Relaxed structures: F-43m BeSe(110) on I-42d CuGaS2(110)

6 cells of BeSe(110) on 3 of CuGaS2(110), with [1-12] along [1-11]; the film is strained by +2.9% and +1.5% in the plane and −0.8% along its normal. The learned potential PET-MAD placed the film on the substrate, for up to three pairs of terminations. DFT then relaxed up to 6 Å on each side of the interface, with the rest of the substrate held and the rest of the film rigid, and the same atoms of each slab alone.

The interface (60 Be, 36 Cu, 36 Ga, 72 S and 60 Se atoms), relaxed in r2SCAN+rVV10:
264
Lattice="6.4373 0 0 0.2435 18.2918 0 0 0 53.76" pbc="T T F"
S 3.248 2.337 7.094
S 1.183 8.434 7.094
S 5.556 14.531 7.094
S 5.389 5.406 7.418
S 3.324 11.504 7.418
S 1.26 17.601 7.418
Ga 2.929 0.373 7.939
Cu 5.068 3.237 7.947
Ga 0.864 6.47 7.939
Cu 3.003 9.334 7.947
Ga 5.237 12.568 7.939
Cu 0.939 15.431 7.947
Cu 2.353 2.87 9.115
Cu 0.289 8.968 9.115
Cu 4.661 15.065 9.115
S 0.088 2.283 9.326
S 2.195 5.25 9.293
Ga 4.312 6.092 9.291
S 4.461 8.38 9.326
S 6.568 11.347 9.293
Ga 2.247 12.189 9.291
S 2.397 14.477 9.326
S 4.503 17.445 9.293
Ga 6.62 18.287 9.291
S 3.263 2.287 11.16
Ga 5.424 3.061 11.17
S 5.42 5.346 11.177
Cu 1.143 6.093 11.155
S 1.199 8.384 11.16
Ga 3.359 9.158 11.17
S 3.355 11.443 11.177
Cu 5.516 12.19 11.155
S 5.572 14.482 11.16
Ga 1.295 15.255 11.17
S 1.29 17.541 11.177
Cu 3.451 18.287 11.155
Cu 0 0 13.046
S 6.467 2.285 13.047
Ga 2.186 3.049 13.046
S 2.218 5.337 13.044
Cu 4.373 6.097 13.046
S 4.402 8.382 13.047
Ga 0.122 9.146 13.046
S 0.153 11.434 13.044
Cu 2.308 12.194 13.046
S 2.337 14.48 13.047
Ga 4.495 15.243 13.046
S 4.526 17.531 13.044
Ga 3.219 0 14.921
S 3.25 2.288 14.923
Cu 5.405 3.049 14.921
S 5.434 5.334 14.92
Ga 1.154 6.097 14.921
S 1.185 8.385 14.923
Cu 3.34 9.146 14.921
S 3.37 11.431 14.92
Ga 5.527 12.194 14.921
S 5.558 14.482 14.923
Cu 1.276 15.243 14.921
S 1.305 17.528 14.92
Ga 0 0 16.797
S 0.031 2.288 16.796
Cu 2.186 3.049 16.797
S 2.216 5.334 16.799
Ga 4.373 6.097 16.797
S 4.404 8.385 16.796
Cu 0.122 9.146 16.797
S 6.588 11.431 16.799
Ga 2.308 12.194 16.797
S 2.34 14.482 16.796
Cu 4.495 15.243 16.797
S 4.524 17.528 16.799
Cu 3.219 0 18.673
S 3.248 2.285 18.671
Ga 5.405 3.049 18.673
S 5.436 5.337 18.675
Cu 1.154 6.097 18.673
S 1.183 8.382 18.671
Ga 3.34 9.146 18.673
S 3.372 11.434 18.675
Cu 5.527 12.194 18.673
S 5.556 14.48 18.671
Ga 1.276 15.243 18.673
S 1.307 17.531 18.675
Cu 0 0 20.549
Ga 2.186 3.049 20.549
S 2.218 5.337 20.547
Cu 4.373 6.097 20.549
Ga 0.122 9.146 20.549
S 0.153 11.434 20.547
Cu 2.308 12.194 20.549
Ga 4.495 15.243 20.549
S 4.526 17.531 20.547
S 6.467 2.285 20.551
S 4.402 8.382 20.551
S 2.337 14.48 20.551
Ga 3.219 0 22.425
S 3.25 2.288 22.426
Cu 5.405 3.049 22.425
S 5.434 5.334 22.423
Ga 1.154 6.097 22.425
S 1.185 8.385 22.426
Cu 3.34 9.146 22.425
S 3.37 11.431 22.423
Ga 5.527 12.194 22.425
S 5.558 14.482 22.426
Cu 1.276 15.243 22.425
S 1.305 17.528 22.423
S 0.044 2.287 24.197
Ga 0.005 0.003 24.316
Cu 2.181 3.029 24.288
S 2.218 5.314 24.259
Ga 4.365 6.112 24.284
S 4.431 8.392 24.343
S 0.205 11.445 24.326
Ga 2.358 12.191 24.308
S 2.289 14.473 24.29
Cu 4.459 15.223 24.323
S 4.523 17.522 24.333
Cu 0.171 9.15 24.352
Ga 5.375 3.069 26.04
S 3.305 2.178 26.072
Cu 1.12 5.938 26.13
S 3.659 11.378 26.055
Ga 1.105 15.228 26.104
S 5.331 5.355 26.197
S 1.245 8.266 26.192
S 1.296 17.489 26.192
Ga 3.378 9.116 26.255
S 5.382 14.491 26.316
Cu 3.477 18.178 26.305
Cu 5.777 12.244 26.357
Ga 1.9 3.407 27.273
Cu 2.438 12.487 27.472
S 0.132 2.166 27.675
Cu 3.988 6.181 27.828
S 0.633 11.329 27.993
S 2.061 14.565 28.023
Ga 4.127 15.485 28.019
S 1.92 5.36 28.146
Ga 0.318 9.12 28.09
Cu 0.304 18.209 28.136
S 4.513 8.443 28.231
S 4.539 17.693 28.3
Be 0.957 11.38 30.125
Se 1.337 0.075 30.27
Be 3.665 8.344 30.322
Se 1.459 9.102 30.305
Be 3.737 17.636 30.289
Se 5.471 12.339 30.427
Se 5.598 3.113 30.483
Se 3.766 6.163 30.542
Se 3.874 15.388 30.566
Be 1.064 2.175 30.839
Be 5.595 5.184 30.933
Be 5.678 14.353 30.981
Se 2.424 12.213 32.038
Se 4.589 0.102 32.134
Se 4.682 9.255 32.115
Be 0.528 17.642 32.123
Be 4.593 2.349 32.249
Se 2.471 3.125 32.205
Be 2.571 5.393 32.225
Be 0.352 8.436 32.171
Be 4.573 11.536 32.217
Be 2.619 14.43 32.196
Se 0.599 15.362 32.244
Se 0.482 6.19 32.258
Be 1.458 11.515 33.94
Be 3.744 17.596 33.95
Se 1.363 0.077 33.974
Be 1.374 2.349 34.018
Se 5.689 3.124 34.043
Be 5.732 5.393 34.031
Se 3.616 6.175 34.035
Be 3.61 8.454 33.958
Se 1.47 9.229 33.959
Se 5.76 12.269 34.005
Be 5.839 14.536 34.026
Se 3.718 15.299 33.988
Se 4.575 0.076 35.795
Be 4.598 2.353 35.795
Se 2.47 3.124 35.795
Be 2.493 5.402 35.795
Se 0.365 6.173 35.795
Be 0.388 8.45 35.795
Se 4.697 9.222 35.795
Be 4.72 11.499 35.795
Se 2.592 12.27 35.795
Be 2.615 14.548 35.795
Se 0.487 15.319 35.795
Be 0.51 17.596 35.795
Se 1.357 0.076 37.602
Be 1.38 2.353 37.603
Se 5.689 3.124 37.602
Be 5.712 5.402 37.603
Se 3.584 6.173 37.602
Be 3.607 8.45 37.603
Se 1.479 9.222 37.602
Be 1.501 11.499 37.603
Se 5.811 12.27 37.602
Be 5.833 14.548 37.603
Se 3.705 15.319 37.602
Be 3.728 17.596 37.603
Se 4.575 0.076 39.41
Be 4.598 2.353 39.41
Se 2.47 3.124 39.41
Be 2.493 5.402 39.41
Se 0.365 6.173 39.41
Be 0.388 8.45 39.41
Se 4.697 9.222 39.41
Be 4.72 11.499 39.41
Se 2.592 12.27 39.41
Be 2.615 14.548 39.41
Se 0.487 15.319 39.41
Be 0.51 17.596 39.41
Se 1.357 0.076 41.217
Be 1.38 2.353 41.218
Se 5.689 3.124 41.217
Be 5.712 5.402 41.218
Se 3.584 6.173 41.217
Be 3.607 8.45 41.218
Se 1.479 9.222 41.217
Be 1.501 11.499 41.218
Se 5.811 12.27 41.217
Be 5.833 14.548 41.218
Se 3.705 15.319 41.217
Be 3.728 17.596 41.218
Se 4.569 0.07 43.019
Be 4.595 2.35 43.002
Se 2.463 3.118 43.019
Be 2.49 5.399 43.002
Se 0.358 6.167 43.019
Be 0.385 8.447 43.002
Se 4.69 9.215 43.019
Be 4.717 11.496 43.002
Se 2.585 12.264 43.019
Be 2.612 14.545 43.002
Se 0.48 15.313 43.019
Be 0.507 17.593 43.002
Se 1.363 0.077 44.821
Se 5.695 3.126 44.821
Se 3.59 6.174 44.821
Se 1.484 9.223 44.821
Se 5.817 12.271 44.821
Se 3.711 15.32 44.821
Be 1.384 2.354 44.867
Be 5.716 5.403 44.867
Be 3.611 8.451 44.867
Be 1.505 11.5 44.867
Be 5.837 14.549 44.867
Be 3.732 17.597 44.867
Be 4.295 2.133 46.167
Be 2.19 5.182 46.167
Be 6.522 8.231 46.167
Be 4.417 11.279 46.167
Be 2.312 14.328 46.167
Be 6.644 17.377 46.167
Se 4.526 0.038 46.698
Se 2.421 3.087 46.698
Se 0.316 6.136 46.698
Se 4.648 9.184 46.698
Se 2.542 12.233 46.698
Se 0.437 15.282 46.698

The strained slab of F-43m BeSe(110) alone (60 Be and 60 Se atoms), relaxed in r2SCAN+rVV10:
120
Lattice="6.4373 0 0 0.2435 18.2918 0 0 0 30.24" pbc="T T F"
Se 1.303 0.037 6.927
Se 5.637 3.085 6.928
Se 3.533 6.133 6.927
Se 1.428 9.181 6.927
Se 5.762 12.23 6.928
Se 3.656 15.281 6.929
Be 1.074 2.131 7.461
Be 5.407 5.179 7.46
Be 3.303 8.227 7.459
Be 1.198 11.276 7.46
Be 5.529 14.326 7.459
Be 3.422 17.376 7.46
Se 4.58 0.075 8.805
Be 4.602 2.352 8.761
Se 2.474 3.124 8.807
Be 2.497 5.402 8.76
Se 0.37 6.171 8.806
Be 0.392 8.45 8.76
Se 4.703 9.221 8.805
Be 4.725 11.499 8.76
Se 2.597 12.269 8.806
Be 2.618 14.548 8.76
Se 0.49 15.318 8.806
Be 0.513 17.596 8.76
Se 1.35 0.067 10.608
Be 1.376 2.347 10.627
Se 5.682 3.116 10.608
Be 5.707 5.396 10.627
Se 3.576 6.166 10.608
Be 3.603 8.446 10.626
Se 1.471 9.214 10.608
Be 1.497 11.494 10.626
Se 5.803 12.263 10.609
Be 5.829 14.543 10.626
Se 3.698 15.311 10.608
Be 3.725 17.592 10.626
Se 4.576 0.075 12.41
Be 4.599 2.352 12.41
Se 2.471 3.124 12.41
Be 2.494 5.401 12.41
Se 0.365 6.172 12.41
Be 0.388 8.45 12.41
Se 4.698 9.221 12.41
Be 4.72 11.498 12.41
Se 2.592 12.27 12.41
Be 2.615 14.547 12.41
Se 0.487 15.318 12.41
Be 0.51 17.596 12.41
Se 1.357 0.075 14.217
Be 1.38 2.352 14.218
Se 5.689 3.124 14.217
Be 5.712 5.401 14.218
Se 3.584 6.172 14.217
Be 3.607 8.45 14.218
Se 1.479 9.221 14.217
Be 1.502 11.498 14.218
Se 5.811 12.27 14.217
Be 5.834 14.547 14.218
Se 3.706 15.318 14.217
Be 3.729 17.596 14.218
Se 4.576 0.075 16.025
Be 4.599 2.352 16.025
Se 2.471 3.124 16.025
Be 2.494 5.401 16.025
Se 0.365 6.172 16.025
Be 0.388 8.45 16.025
Se 4.698 9.221 16.025
Be 4.72 11.498 16.025
Se 2.592 12.27 16.025
Be 2.615 14.547 16.025
Se 0.487 15.318 16.025
Be 0.51 17.596 16.025
Se 1.357 0.075 17.833
Be 1.38 2.352 17.833
Se 5.689 3.124 17.833
Be 5.712 5.401 17.833
Se 3.584 6.172 17.833
Be 3.607 8.45 17.833
Se 1.479 9.221 17.833
Be 1.502 11.498 17.833
Se 5.811 12.27 17.833
Be 5.834 14.547 17.833
Se 3.706 15.318 17.833
Be 3.729 17.596 17.833
Se 4.569 0.069 19.634
Be 4.596 2.349 19.617
Se 2.464 3.117 19.634
Be 2.491 5.398 19.617
Se 0.358 6.166 19.634
Be 0.386 8.447 19.617
Se 4.691 9.215 19.634
Be 4.718 11.495 19.617
Se 2.585 12.263 19.634
Be 2.612 14.544 19.617
Se 0.48 15.312 19.634
Be 0.507 17.593 19.617
Se 1.363 0.076 21.437
Se 5.695 3.125 21.437
Se 3.59 6.173 21.437
Se 1.485 9.222 21.437
Se 5.817 12.271 21.437
Se 3.712 15.319 21.437
Be 1.384 2.353 21.482
Be 5.716 5.402 21.482
Be 3.611 8.451 21.482
Be 1.506 11.499 21.482
Be 5.838 14.548 21.482
Be 3.733 17.596 21.482
Be 4.296 2.133 22.782
Be 2.19 5.181 22.782
Be 6.523 8.23 22.782
Be 4.417 11.278 22.782
Be 2.312 14.327 22.782
Be 6.644 17.376 22.782
Se 4.526 0.038 23.314
Se 2.421 3.086 23.314
Se 0.316 6.135 23.314
Se 4.648 9.184 23.314
Se 2.543 12.232 23.314
Se 0.438 15.281 23.314
